Relaxed structures from a DFT study of one N2 molecule in organosilicate glass (SiCOH) with one methyl group to each Si (modelled as Si22C22O33H66)

They can include metastable forms, forms that only their symmetry keeps from distorting, and reference structures, such as a clean host or a free molecule. Many lattices were held, and may come from another functional. Learned potentials proposed many of the starting structures, and made any amorphous part.

A cell of the film with one added N2 (22 C, 66 H, 2 N, 33 O and 22 Si atoms), relaxed in r2SCAN+rVV10:
145
Lattice="11.0894 -0.0019 -0.0105 -0.0254 12.0279 0.3979 -0.02 0.3939 12.4046" pbc="T T T"
C 5.876 2.091 0.105
H 1.017 1.722 0.329
O 1.283 7.053 0.343
C 0.841 2.796 0.449
O 5.582 4.886 0.57
H 10.895 2.922 0.766
O 6.152 7.406 0.98
H 6.243 1.887 1.115
Si 6.354 9.03 1.128
O 3.549 3.321 1.165
O 3.678 6.6 1.233
Si 5.228 6.18 1.5
H 3.979 9.513 1.509
Si 2.018 3.474 1.687
Si 2.11 6.565 1.663
H 9.303 4.188 1.799
H 8.887 2.466 1.856
H 10.06 7.125 1.86
O 7.755 9.272 1.946
O 1.692 5.037 2.026
C 4.905 9.732 2.054
H 7.658 3.686 2.209
H 8.527 6.301 2.18
H 4.985 10.819 2.162
H 0.818 10.973 2.223
H 10.533 12.076 2.177
C 8.717 3.437 2.337
C 9.292 6.948 2.618
H 0.902 0.454 2.757
H 1.998 8.714 2.845
C 0.227 11.664 2.834
H 7.478 12.082 2.896
O 1.911 2.663 3.092
C 1.805 7.668 3.102
H 4.815 9.301 3.059
Si 8.551 8.537 3.16
C 5.458 5.792 3.285
H 9.752 6.41 3.45
H 6.135 0.659 3.456
H 0.781 7.604 3.477
H 4.819 4.942 3.556
H 6.487 5.535 3.552
O 9.734 9.505 3.673
H 5.165 6.646 3.907
H 2.481 7.407 3.925
C 6.988 12.035 3.875
H 6.638 11.006 4.012
Si 9.161 3.364 4.125
Si 10.552 10.78 4.245
O 10.767 3.315 4.329
O 7.464 8.294 4.357
Si 1.227 2.909 4.556
Si 8.166 0.488 4.829
H 4.229 1.301 4.777
O 8.464 2.077 4.806
O 8.593 4.68 4.891
H 2.12 5.172 4.91
H 3.706 11.643 5.043
O 9.554 11.737 5.091
O 0.597 10.231 5.281
C 3.929 0.424 5.359
O 1.304 1.497 5.357
C 2.15 4.226 5.461
N 5.804 3.262 5.602
H 3.2 3.937 5.571
H 10.361 7.39 5.555
H 0.128 5.849 5.698
Si 7.329 8.126 5.968
C 10.444 6.47 6.144
H 4.885 7.961 6.119
Si 8.851 5.541 6.245
H 5.426 9.654 6.181
Si 2.405 0.785 6.329
O 7.595 6.575 6.398
H 1.812 7.886 6.369
H 4.752 12.161 6.384
H 1.752 4.389 6.468
C 5.652 8.635 6.515
O 8.485 9.062 6.626
N 5.962 3.415 6.692
O 7.452 12.168 6.658
Si 0.93 10.121 6.871
H 10.784 6.743 7.147
C 1.957 8.62 7.167
H 3.02 8.874 7.206
O 1.739 11.451 7.341
O 8.856 4.516 7.505
O 2.745 1.783 7.574
H 5.579 8.614 7.608
O 10.648 10.069 7.73
H 3.229 6.183 7.93
Si 9.163 9.523 8.018
O 9.028 1.182 8.121
H 4.641 5.127 8.084
H 1.679 8.147 8.113
Si 7.779 12.179 8.25
H 5.863 1.543 8.43
C 3.957 5.775 8.639
O 8.263 10.683 8.697
C 6.282 0.598 8.786
O 0.413 1.817 8.774
Si 1.994 2.099 8.99
H 4.54 6.609 9.043
O 9.2 8.267 9.022
Si 8.895 4.595 9.134
H 5.488 11.853 9.069
Si 9.985 1.721 9.32
O 2.181 3.674 9.343
H 6.816 5.856 9.408
H 6.521 4.12 9.53
O 9.926 5.787 9.546
O 9.475 3.206 9.735
H 3.215 8.722 9.741
C 7.216 4.917 9.808
H 6.489 0.7 9.856
Si 3.091 4.858 9.979
Si 9.903 7.305 10.123
C 2.72 1.006 10.287
H 3.803 1.157 10.339
O 0.362 7.785 10.302
H 2.513 11.987 10.416
C 9.897 0.596 10.781
O 2.128 5.867 10.821
C 3.025 8.608 10.812
H 7.226 4.994 10.9
H 10.217 11.62 10.91
O 4.139 4.17 11.016
H 8.873 0.504 11.16
Si 1.68 7.396 11.165
H 2.756 9.592 11.211
H 2.302 1.186 11.281
H 3.954 8.292 11.298
H 7.309 9.807 11.269
H 5.575 10.17 11.303
H 10.522 0.964 11.6
H 7.908 7.245 11.558
C 8.983 7.379 11.702
H 6.723 2.643 11.858
H 0.924 3.675 11.877
C 6.504 10.228 11.879
H 6.728 11.29 12.033
H 5.321 1.595 12.161
H 9.137 8.331 12.219
H 9.329 6.581 12.366
Si 4.739 3.948 12.507

A cell of the film with one added N2 (22 C, 66 H, 2 N, 33 O and 22 Si atoms), relaxed in r2SCAN+rVV10:
145
Lattice="11.0894 -0.0019 -0.0105 -0.0254 12.0279 0.3979 -0.02 0.3939 12.4046" pbc="T T T"
C 5.868 2.056 0.21
Si 4.751 3.518 0.184
H 1.184 1.701 0.265
O 1.305 7.012 0.328
C 0.88 2.728 0.494
O 5.591 4.853 0.61
H 10.942 2.69 0.854
O 6.133 7.39 0.948
Si 6.328 9.019 1.039
H 6.278 1.901 1.213
O 3.555 3.316 1.269
O 3.676 6.549 1.266
H 3.943 9.522 1.363
Si 5.237 6.165 1.516
Si 2.103 6.537 1.669
H 8.944 2.561 1.759
Si 2.01 3.454 1.751
H 9.509 4.244 1.756
H 10.05 7.206 1.83
O 7.703 9.3 1.883
C 4.863 9.755 1.913
H 7.802 3.877 2.039
O 1.653 5.02 2.044
H 4.947 10.844 1.989
H 10.893 12.07 2.116
C 8.825 3.54 2.238
H 8.53 6.374 2.177
H 1.169 10.996 2.451
C 9.29 7.036 2.598
H 2.014 8.708 2.801
H 1.059 0.502 2.921
H 4.758 9.358 2.93
C 0.462 11.692 2.915
H 7.401 12.017 2.852
C 1.79 7.673 3.079
Si 8.542 8.634 3.106
O 1.883 2.682 3.176
C 5.508 5.83 3.306
H 6.071 0.569 3.446
H 9.762 6.516 3.434
H 0.757 7.642 3.434
O 9.718 9.65 3.536
H 4.887 4.982 3.621
H 6.546 5.595 3.558
H 5.219 6.7 3.907
H 2.443 7.418 3.922
C 6.949 11.979 3.85
H 6.647 10.943 4.028
Si 9.129 3.417 4.054
Si 10.579 10.842 4.212
O 10.714 3.31 4.388
O 7.503 8.433 4.352
O 8.338 2.14 4.647
Si 1.176 2.924 4.628
Si 8.152 0.536 4.74
O 8.538 4.738 4.794
H 3.761 11.997 4.939
H 2.088 5.186 4.999
O 9.581 11.865 4.977
H 4.324 1.569 5.064
O 0.497 10.183 5.311
C 3.958 0.599 5.422
O 1.266 1.516 5.439
H 10.324 7.432 5.511
C 2.084 4.24 5.55
H 0.074 5.879 5.61
H 3.127 3.938 5.7
Si 7.346 8.215 5.954
C 10.397 6.495 6.074
H 4.896 8.122 6.054
O 7.546 0.202 6.209
Si 8.793 5.585 6.157
H 5.484 9.79 6.223
O 7.559 6.642 6.324
Si 2.395 0.798 6.376
H 1.751 7.855 6.353
H 4.732 12.176 6.415
H 1.652 4.41 6.542
C 5.674 8.748 6.502
O 8.518 9.087 6.672
Si 0.904 10.101 6.881
H 10.742 6.739 7.083
C 1.888 8.566 7.172
H 2.954 8.802 7.243
O 1.799 11.395 7.279
O 8.769 4.539 7.401
H 5.582 8.667 7.591
O 2.668 1.718 7.69
Si 7.839 0.249 7.802
O 10.651 10.137 7.789
H 3.169 5.921 7.917
O 9.096 1.233 8.105
H 4.512 4.782 8.083
H 1.581 8.076 8.099
Si 9.158 9.602 8.065
H 5.928 1.72 8.247
C 3.89 5.501 8.626
C 6.305 0.782 8.671
O 8.231 10.775 8.685
Si 8.954 4.607 9.017
H 4.54 6.314 8.966
H 5.49 12.059 8.96
O 0.461 1.436 9.119
O 9.176 8.413 9.146
Si 2.014 1.901 9.173
O 9.883 5.895 9.349
Si 9.981 1.721 9.383
O 9.774 3.319 9.543
O 2.086 3.482 9.547
H 6.771 5.61 9.528
H 6.684 3.85 9.574
H 6.472 0.931 9.743
H 3.279 8.494 9.674
C 7.31 4.709 9.839
Si 3.027 4.705 10.046
Si 9.891 7.325 10.109
O 0.362 7.756 10.311
C 2.959 0.867 10.371
H 4.01 1.169 10.379
H 2.882 11.844 10.466
C 3.078 8.459 10.749
O 2.076 5.775 10.821
C 9.416 0.876 10.925
H 7.402 4.736 10.93
O 4.113 4.106 11.101
Si 1.684 7.321 11.149
H 2.852 9.478 11.08
H 8.439 1.262 11.236
H 7.318 9.654 11.184
H 5.595 10.062 11.168
H 9.292 11.824 11.182
H 3.989 8.129 11.26
H 2.572 0.943 11.391
H 7.922 7.011 11.537
H 10.116 1.054 11.748
C 8.986 7.213 11.695
C 6.517 10.134 11.755
H 6.77 11.197 11.843
H 6.686 2.592 11.926
H 0.861 3.698 11.967
N 0.607 10.551 12.222
H 5.313 1.54 12.324
H 9.393 6.4 12.306
H 9.062 8.135 12.276
N 10.826 10.069 12.71

A cell of the film with one added N2 (22 C, 66 H, 2 N, 33 O and 22 Si atoms), relaxed in r2SCAN+rVV10:
145
Lattice="11.0894 -0.0019 -0.0105 -0.0254 12.0279 0.3979 -0.02 0.3939 12.4046" pbc="T T T"
H 0.727 2.031 0.079
C 5.689 1.979 0.229
C 0.643 3.116 0.198
H 10.689 3.334 0.424
O 5.51 4.777 0.586
O 6.295 7.241 0.964
O 3.334 3.376 1.079
Si 6.503 8.871 1.055
O 3.761 6.651 1.245
H 4.129 9.526 1.24
H 5.968 1.774 1.268
N 2.934 0.21 1.466
Si 1.792 3.658 1.525
Si 5.269 6.102 1.502
Si 2.17 6.727 1.564
O 1.613 5.236 1.901
C 5.026 9.645 1.858
H 9.083 2.431 1.99
H 9.44 4.166 2.004
H 10.106 7.037 2.015
O 7.833 9.155 1.97
H 5.205 10.715 1.994
H 0.502 11.085 2.113
H 10.032 11.9 2.13
H 7.775 3.603 2.215
H 8.567 6.213 2.273
N 3.408 0.514 2.424
H 0.371 0.625 2.537
C 8.822 3.387 2.458
C 9.315 6.855 2.747
H 2.108 8.891 2.723
C 10.934 11.7 2.723
H 4.819 9.215 2.846
O 1.504 2.816 2.883
C 1.843 7.859 2.975
H 7.366 11.984 2.979
Si 8.558 8.45 3.244
C 5.489 5.706 3.288
H 0.798 7.854 3.297
H 5.981 0.483 3.52
H 4.84 4.864 3.555
H 6.515 5.437 3.557
H 9.75 6.312 3.587
H 2.458 7.57 3.836
O 9.713 9.427 3.802
H 5.206 6.559 3.913
C 6.868 11.911 3.954
H 6.578 10.864 4.088
Si 9.084 3.288 4.281
Si 10.434 10.807 4.251
O 7.429 8.247 4.408
Si 1.163 2.916 4.475
O 10.663 3.169 4.64
H 2.002 5.216 4.742
Si 8.026 0.426 4.902
O 8.26 2.025 4.861
O 8.504 4.612 5.022
O 1.533 1.477 5.133
O 9.436 11.717 5.148
H 3.219 4.021 5.215
O 0.589 10.393 5.218
H 4.632 1.232 5.303
C 2.151 4.263 5.261
H 3.991 11.655 5.287
H 10.33 7.277 5.608
C 4.096 0.362 5.696
H 0.054 5.724 5.855
Si 7.273 8.102 6.022
H 4.834 7.947 6.109
C 10.378 6.39 6.249
H 5.376 9.64 6.177
Si 2.435 0.829 6.324
H 1.894 4.388 6.317
H 1.69 7.949 6.308
Si 8.76 5.501 6.358
O 7.522 6.558 6.47
C 5.588 8.624 6.524
O 8.415 9.033 6.704
O 7.366 12.09 6.749
Si 0.896 10.211 6.808
H 3.009 8.97 6.905
H 4.687 11.96 6.888
C 1.953 8.723 7.036
H 10.711 6.71 7.24
O 1.65 11.553 7.334
O 2.603 1.914 7.528
H 5.482 8.61 7.615
O 8.718 4.524 7.654
O 10.619 10.072 7.665
H 3.355 6.119 7.867
H 4.639 4.907 7.966
H 1.812 8.305 8.036
Si 9.162 9.513 8.051
O 8.913 1.212 8.188
Si 7.721 12.141 8.332
H 5.768 1.441 8.468
C 4.065 5.636 8.548
O 0.282 1.953 8.745
O 8.288 10.671 8.771
C 6.223 0.533 8.882
H 4.763 6.398 8.907
Si 1.869 2.187 8.957
O 9.272 8.271 9.076
H 5.452 11.76 9.235
O 2.106 3.748 9.346
Si 8.859 4.645 9.273
Si 9.893 1.762 9.363
H 3.491 8.614 9.535
O 9.992 5.776 9.594
H 6.934 6.096 9.73
H 6.473 4.39 9.777
H 6.446 0.721 9.937
O 9.348 3.213 9.86
Si 3.155 4.836 9.934
C 7.259 5.1 10.052
Si 10.067 7.314 10.12
O 0.543 7.776 10.126
C 2.565 1.048 10.229
H 3.654 1.153 10.275
H 2.309 12.04 10.353
C 3.223 8.651 10.595
C 9.911 0.578 10.779
O 2.33 5.938 10.802
H 2.945 9.682 10.838
H 10.207 11.615 10.837
O 4.154 4.064 10.964
Si 1.865 7.482 11.024
H 7.33 5.108 11.144
H 5.893 9.898 11.145
H 8.914 0.467 11.219
H 2.166 1.234 11.229
H 4.11 8.39 11.183
H 7.626 9.56 11.259
H 10.587 0.9 11.575
H 0.85 3.979 11.642
H 8.281 7.24 11.823
C 9.359 7.42 11.805
C 6.774 9.994 11.789
H 6.973 11.065 11.906
H 6.591 2.519 12.06
H 5.155 1.49 12.239
H 9.555 8.388 12.276
H 9.833 6.65 12.423
Si 4.616 3.878 12.512
O 1.447 7.652 12.595

A cell of the film with one added N2 (22 C, 66 H, 2 N, 33 O and 22 Si atoms), relaxed in r2SCAN+rVV10:
145
Lattice="11.0894 -0.0019 -0.0105 -0.0254 12.0279 0.3979 -0.02 0.3939 12.4046" pbc="T T T"
C 5.857 2.071 0.082
H 0.971 1.729 0.291
O 1.282 7.055 0.304
C 0.808 2.805 0.403
O 5.564 4.864 0.554
H 10.863 2.947 0.712
O 6.149 7.385 0.952
H 6.228 1.871 1.092
O 3.519 3.305 1.122
Si 6.349 9.009 1.104
O 3.67 6.593 1.206
Si 5.217 6.165 1.476
H 3.973 9.493 1.491
Si 1.99 3.47 1.644
Si 2.1 6.562 1.628
H 8.866 2.463 1.834
H 9.288 4.183 1.775
H 10.048 7.107 1.844
O 7.749 9.253 1.922
O 1.675 5.035 1.987
C 4.901 9.709 2.033
H 4.982 10.795 2.145
H 10.518 12.055 2.141
H 7.641 3.688 2.183
H 8.512 6.288 2.158
H 0.804 10.953 2.192
C 8.699 3.435 2.313
C 9.279 6.93 2.599
H 0.888 0.44 2.718
H 1.983 8.71 2.811
C 0.213 11.648 2.8
H 7.464 12.072 2.869
O 1.876 2.656 3.047
H 4.814 9.274 3.036
C 1.792 7.663 3.067
Si 8.542 8.522 3.139
C 5.443 5.789 3.265
H 6.121 0.643 3.434
H 9.735 6.388 3.43
H 0.768 7.597 3.443
H 4.803 4.942 3.541
H 6.472 5.535 3.538
O 9.729 9.487 3.648
C 6.976 12.022 3.85
H 5.147 6.649 3.877
H 2.468 7.405 3.89
H 6.632 10.992 3.987
Si 9.143 3.36 4.101
Si 10.543 10.768 4.216
O 10.75 3.32 4.305
O 7.456 8.289 4.338
Si 1.209 2.906 4.517
H 4.205 1.306 4.717
Si 8.156 0.477 4.801
O 8.456 2.065 4.775
O 8.569 4.67 4.873
H 2.111 5.167 4.856
H 3.7 11.641 5.003
O 9.542 11.722 5.062
C 3.918 0.431 5.31
O 1.288 1.495 5.32
O 0.592 10.225 5.25
C 2.144 4.223 5.41
H 3.195 3.933 5.514
H 10.357 7.367 5.524
N 5.791 3.238 5.558
H 0.119 5.825 5.693
Si 7.326 8.124 5.95
C 10.432 6.453 6.124
H 4.883 7.974 6.097
Si 8.836 5.532 6.226
H 5.434 9.663 6.178
Si 2.397 0.787 6.287
H 1.802 7.882 6.34
H 4.747 12.183 6.333
H 1.754 4.391 6.42
O 7.585 6.573 6.38
C 5.652 8.64 6.501
N 5.938 3.418 6.645
O 8.488 9.056 6.603
O 7.444 12.162 6.632
Si 0.929 10.12 6.84
H 10.765 6.738 7.127
C 1.953 8.617 7.136
H 3.017 8.867 7.17
O 1.739 11.452 7.303
O 2.741 1.787 7.529
O 8.835 4.509 7.488
H 5.578 8.606 7.594
O 10.65 10.07 7.703
H 3.26 6.208 7.912
Si 9.166 9.522 7.992
O 9.028 1.182 8.087
H 4.663 5.137 8.058
H 1.677 8.148 8.084
Si 7.779 12.178 8.223
H 5.881 1.557 8.426
C 3.982 5.784 8.618
O 0.411 1.836 8.729
O 8.264 10.682 8.67
C 6.289 0.6 8.767
Si 1.993 2.112 8.945
H 4.57 6.608 9.036
O 9.204 8.269 9
H 5.485 11.867 9.039
Si 8.89 4.592 9.116
Si 9.987 1.722 9.284
O 2.187 3.688 9.291
H 6.822 5.864 9.421
H 6.516 4.129 9.528
O 9.927 5.784 9.515
O 9.47 3.202 9.713
H 3.23 8.718 9.708
H 6.5 0.682 9.837
C 7.219 4.92 9.807
Si 3.102 4.86 9.944
Si 9.914 7.302 10.092
C 2.714 1.026 10.25
H 3.799 1.168 10.294
O 0.375 7.779 10.257
H 2.497 12.005 10.395
C 9.913 0.589 10.739
O 2.142 5.868 10.791
C 3.033 8.61 10.778
H 7.238 4.986 10.9
H 10.246 11.618 10.866
O 4.138 4.156 10.982
H 8.889 0.482 11.116
Si 1.69 7.396 11.129
H 2.305 1.224 11.244
H 2.758 9.596 11.17
H 7.31 9.793 11.249
H 3.959 8.298 11.273
H 5.574 10.149 11.276
H 7.934 7.246 11.543
H 10.531 0.963 11.561
C 9.011 7.375 11.681
H 6.701 2.62 11.831
H 0.905 3.677 11.829
C 6.501 10.21 11.856
H 6.72 11.273 12.012
H 5.3 1.574 12.144
H 9.173 8.325 12.2
H 9.359 6.573 12.337
Si 4.723 3.929 12.479

A cell of the film with one added N2 (22 C, 66 H, 2 N, 33 O and 22 Si atoms), relaxed in r2SCAN+rVV10:
145
Lattice="11.0894 -0.0019 -0.0105 -0.0254 12.0279 0.3979 -0.02 0.3939 12.4046" pbc="T T T"
Si 4.475 3.465 0.144
H 0.46 1.906 0.194
C 0.491 2.999 0.164
H 5.3 1.169 0.318
H 10.555 3.358 0.269
O 5.066 4.959 0.412
C 5.707 2.16 0.544
H 3.899 9.436 0.511
Si 6.261 8.888 0.964
H 4.817 10.869 0.997
O 3.158 3.281 1.082
O 6.048 7.263 1.07
C 4.665 9.803 1.203
Si 1.613 3.612 1.481
H 5.971 2.175 1.606
Si 5.115 6.057 1.617
Si 2.048 6.71 1.578
O 1.415 5.215 1.706
H 10.549 0.078 1.791
O 3.633 6.654 1.905
H 9.287 6.993 1.966
O 7.32 9.294 2.143
H 9.509 2.522 2.176
H 7.99 3.419 2.218
H 9.533 4.292 2.194
H 4.271 9.718 2.217
H 0.704 10.882 2.211
H 0.202 8.094 2.429
C 9.018 3.411 2.59
C 1.227 7.872 2.733
H 0.921 0.34 2.77
H 1.776 8.818 2.764
C 0.179 11.614 2.834
O 1.306 2.868 2.891
H 8.012 6.254 2.933
C 8.817 6.988 2.95
H 7.454 12.073 2.958
H 6.604 4.694 3.079
C 5.676 5.259 3.179
Si 8.191 8.665 3.359
H 6.135 0.751 3.472
H 4.893 4.552 3.481
O 9.45 9.64 3.621
H 9.562 6.646 3.672
H 1.191 7.483 3.756
C 6.929 12.058 3.92
H 5.81 5.969 4
H 6.492 11.062 4.039
Si 10.422 10.782 4.233
Si 9.126 3.335 4.43
Si 1.144 2.935 4.51
N 3.981 9.13 4.492
N 4.096 8.03 4.612
O 7.232 8.63 4.688
H 2.087 5.203 4.765
Si 8.093 0.465 4.903
O 10.688 3.248 4.868
H 4.08 12.082 4.897
O 8.286 2.069 4.979
O 1.513 1.465 5.098
H 3.3 3.964 5.11
O 8.487 4.643 5.141
O 9.538 11.831 5.102
H 4.611 1.588 5.227
C 2.244 4.227 5.238
O 0.399 10.088 5.254
C 4.178 0.604 5.443
H 10.484 7.119 5.597
Si 2.511 0.784 6.19
H 0.081 5.587 6.182
H 1.827 7.829 6.223
H 2.065 4.329 6.313
Si 7.366 8.278 6.27
Si 8.746 5.566 6.449
C 10.416 6.35 6.373
O 7.555 6.677 6.465
H 4.859 12.103 6.485
O 7.445 12.007 6.723
O 8.717 9.017 6.804
Si 0.963 10.071 6.778
H 5.533 9.796 6.941
C 1.956 8.539 7.043
O 1.888 11.376 7.039
H 5.08 8.083 7.113
H 3.016 8.787 7.12
C 5.892 8.805 7.236
H 10.671 6.819 7.326
O 2.603 1.73 7.512
O 8.603 4.65 7.784
H 3.552 5.775 7.791
O 10.825 10.149 7.844
H 4.689 4.433 7.953
H 1.652 8.046 7.969
O 8.771 1.285 8.235
Si 9.363 9.563 8.181
H 6.149 8.837 8.301
Si 7.713 12.101 8.323
H 5.65 1.242 8.435
C 4.19 5.239 8.503
O 0.234 1.761 8.671
C 6.138 0.332 8.802
O 8.407 10.704 8.812
Si 1.821 1.985 8.916
H 4.962 5.929 8.854
H 5.422 11.524 9.044
O 2.054 3.547 9.315
H 3.769 8.166 9.252
O 9.447 8.365 9.266
Si 9.857 1.745 9.354
Si 8.905 4.689 9.38
O 10.053 5.815 9.658
O 9.479 3.246 9.844
H 6.291 0.443 9.88
Si 3.178 4.566 9.887
H 6.58 4.375 10.117
H 7.017 6.088 10.131
O 0.764 7.698 10.074
C 2.468 0.844 10.216
Si 10.273 7.326 10.203
H 3.56 0.902 10.271
C 7.386 5.079 10.346
C 3.546 8.344 10.306
H 3.363 9.416 10.437
H 2.164 11.839 10.377
O 2.424 5.747 10.716
C 9.815 0.592 10.798
Si 2.124 7.335 10.892
H 4.437 8.076 10.888
H 9.859 11.581 10.86
O 4.087 3.745 10.967
H 6.163 9.747 10.95
H 2.072 1.086 11.208
H 8.881 0.703 11.361
H 7.577 5.024 11.423
H 7.736 9.065 11.368
H 10.64 0.776 11.49
H 0.813 3.701 11.576
C 6.945 9.731 11.717
H 7.371 10.739 11.762
C 9.736 7.421 11.958
H 8.674 7.186 12.079
H 6.604 2.687 12.366
H 9.924 8.409 12.391
H 10.308 6.685 12.536
O 1.836 7.638 12.459

A cell of the film with one added N2 (22 C, 66 H, 2 N, 33 O and 22 Si atoms), relaxed in r2SCAN+rVV10:
145
Lattice="11.0894 -0.0019 -0.0105 -0.0254 12.0279 0.3979 -0.02 0.3939 12.4046" pbc="T T T"
H 0.493 1.888 0.198
C 0.502 2.982 0.172
Si 4.475 3.463 0.162
H 10.56 3.322 0.281
H 5.341 1.182 0.375
O 5.041 4.971 0.412
H 3.923 9.48 0.378
C 5.731 2.185 0.577
Si 6.246 8.892 0.953
H 4.804 10.875 1.019
O 3.163 3.266 1.104
O 6.041 7.267 1.067
C 4.639 9.798 1.144
Si 1.617 3.609 1.488
H 6.002 2.226 1.636
Si 5.107 6.064 1.62
Si 2.052 6.712 1.563
O 1.424 5.216 1.69
H 10.578 0.14 1.822
O 3.63 6.667 1.925
H 9.187 6.977 1.942
H 4.173 9.646 2.119
H 9.519 2.533 2.183
H 8.006 3.441 2.226
H 9.555 4.303 2.212
O 7.276 9.313 2.151
H 0.688 10.901 2.193
H 0.173 8.068 2.387
C 9.033 3.423 2.601
C 1.203 7.877 2.695
H 1.729 8.836 2.709
H 0.964 0.321 2.797
C 0.194 11.63 2.843
O 1.298 2.884 2.904
H 7.989 6.267 3.024
C 8.786 7.007 2.956
H 7.455 12.089 2.96
H 6.606 4.706 3.08
C 5.67 5.258 3.177
Si 8.17 8.691 3.354
H 6.143 0.772 3.478
H 4.893 4.54 3.469
H 9.582 6.698 3.638
O 9.434 9.669 3.585
H 1.177 7.505 3.725
C 6.931 12.072 3.922
H 5.786 5.966 4.004
H 6.487 11.079 4.036
Si 10.418 10.786 4.223
Si 9.131 3.34 4.441
Si 1.145 2.944 4.524
N 3.911 9.284 4.473
N 4.153 8.201 4.552
O 7.232 8.668 4.696
H 2.077 5.215 4.789
Si 8.098 0.468 4.905
O 10.69 3.254 4.89
H 4.097 12.144 4.884
O 8.292 2.072 4.985
O 1.518 1.472 5.103
H 3.301 3.981 5.115
O 8.485 4.646 5.148
O 9.542 11.831 5.105
O 0.38 10.06 5.237
H 4.629 1.616 5.28
C 2.244 4.236 5.252
C 4.188 0.627 5.452
H 10.492 7.096 5.577
Si 2.514 0.777 6.188
H 0.076 5.585 6.229
H 1.853 7.822 6.177
H 2.07 4.328 6.329
Si 7.366 8.293 6.272
C 10.409 6.356 6.38
O 7.547 6.689 6.448
Si 8.737 5.577 6.451
H 4.86 12.096 6.479
O 7.45 12.007 6.725
O 8.719 9.018 6.816
Si 0.966 10.051 6.754
H 5.53 9.806 6.946
C 1.961 8.518 7.013
O 1.9 11.353 6.994
H 5.077 8.092 7.097
H 3.018 8.772 7.115
C 5.888 8.813 7.235
H 10.649 6.859 7.318
O 2.588 1.692 7.531
O 8.582 4.671 7.792
H 3.562 5.716 7.791
O 10.841 10.142 7.834
H 1.644 8.006 7.924
H 4.676 4.355 7.957
O 8.752 1.298 8.248
Si 9.377 9.568 8.185
H 6.135 8.835 8.303
Si 7.712 12.101 8.326
H 5.628 1.208 8.421
C 4.193 5.173 8.504
O 0.223 1.722 8.698
C 6.13 0.31 8.798
H 4.978 5.852 8.849
O 8.427 10.715 8.815
Si 1.811 1.94 8.937
H 5.429 11.489 9.045
H 3.793 8.091 9.214
O 2.049 3.499 9.342
O 9.464 8.379 9.277
Si 9.84 1.747 9.37
Si 8.906 4.701 9.384
O 10.058 5.824 9.651
O 9.49 3.261 9.838
H 6.277 0.435 9.876
Si 3.176 4.525 9.896
H 6.591 4.379 10.148
O 0.785 7.691 10.059
C 2.458 0.792 10.23
H 7.023 6.094 10.167
Si 10.293 7.33 10.202
H 3.55 0.851 10.287
C 3.576 8.296 10.265
C 7.399 5.084 10.37
H 3.403 9.372 10.369
H 2.156 11.787 10.383
O 2.422 5.719 10.704
C 9.762 0.616 10.829
H 4.465 8.031 10.85
Si 2.145 7.312 10.871
H 6.229 9.644 10.916
H 9.769 11.597 10.909
O 4.085 3.718 10.987
H 2.06 1.026 11.222
H 8.832 0.767 11.391
H 7.604 5.024 11.445
H 7.837 9.14 11.443
H 10.592 0.783 11.519
H 0.816 3.693 11.584
C 6.965 9.734 11.723
H 7.286 10.781 11.747
C 9.767 7.42 11.961
H 8.701 7.204 12.079
H 6.622 2.716 12.389
O 1.871 7.63 12.437
H 9.973 8.402 12.401
H 10.326 6.67 12.533
